Relaxed surfaces of Tm2Ru2Sn (C2/c)

Miller indices refer to the conventional cell with roughly a = 10.0 Å, b = 5.4 Å, c = 8.0 Å, beta = 106.4°. A slab's termination, or an adsorbate's site, needn't be the most stable one. Unless it was free, the lattice is the bulk crystal's, which may come from another functional.

A (11-1) slab with N added as an adsorbate (1 N, 8 Ru, 4 Sn and 8 Tm atoms), relaxed in RPBE with the first 11 atoms held:
21
Lattice="5.7641 0 0 1.1568 8.6427 0 0 0 23.0689" pbc="T T F"
Sn 3.419 5.676 6.396
Tm 3.415 2.388 6.84
Ru 3.349 8.225 7.238
Tm 6.332 7.03 7.439
Ru 5.155 4.32 8.008
Ru 1.837 4.271 8.195
Tm 0.614 1.554 8.759
Ru 3.591 0.38 8.995
Tm 3.547 6.317 9.61
Sn 3.613 3.031 9.878
Sn 6.439 7.72 10.691
Tm 0.781 4.427 10.938
Ru 5.387 1.76 11.537
Tm 2.344 0.486 11.701
Ru 2.439 6.369 12.273
Ru 4.861 6.51 12.568
Tm 3.715 3.7 13.153
Ru 1.03 2.458 13.413
N 2.815 1.644 13.653
Tm 4.638 0.381 13.857
Sn 0.831 5.109 14.122

A (11-1) slab with N added as an adsorbate (1 N, 8 Ru, 4 Sn and 8 Tm atoms), relaxed in RPBE with the first 11 atoms held:
21
Lattice="5.7641 0 0 1.1568 8.6427 0 0 0 23.0689" pbc="T T F"
Sn 3.419 5.676 6.396
Tm 3.415 2.388 6.84
Ru 3.349 8.225 7.238
Tm 6.332 7.03 7.439
Ru 5.155 4.32 8.008
Ru 1.837 4.271 8.195
Tm 0.614 1.554 8.759
Ru 3.591 0.38 8.995
Tm 3.547 6.317 9.61
Sn 3.613 3.031 9.878
Sn 6.439 7.72 10.691
Tm 0.705 4.44 10.94
Ru 5.301 1.721 11.55
Tm 2.518 0.49 11.845
Ru 2.374 6.426 12.365
Ru 4.83 6.456 12.53
Tm 3.674 3.659 13.252
Ru 0.802 2.528 13.421
N 2.462 1.818 13.677
Tm 6.522 8.347 13.715
Sn 0.757 5.101 14.178

A (11-1) slab (8 Ru, 4 Sn and 8 Tm atoms), relaxed in RPBE with the first 11 atoms held:
20
Lattice="5.7641 0 0 1.1568 8.6427 0 0 0 23.0689" pbc="T T F"
Sn 3.419 5.676 6.396
Tm 3.415 2.388 6.84
Ru 3.349 8.225 7.238
Tm 6.332 7.03 7.439
Ru 5.155 4.32 8.008
Ru 1.837 4.271 8.195
Tm 0.614 1.554 8.759
Ru 3.591 0.38 8.995
Tm 3.547 6.317 9.61
Sn 3.613 3.031 9.878
Sn 6.439 7.72 10.691
Tm 0.745 4.433 10.96
Ru 5.309 1.729 11.576
Tm 2.52 0.553 11.808
Ru 2.453 6.479 12.372
Ru 4.899 6.439 12.562
Tm 3.724 3.724 13.132
Ru 0.944 2.531 13.329
Tm 6.639 8.366 13.728
Sn 0.875 5.078 14.173
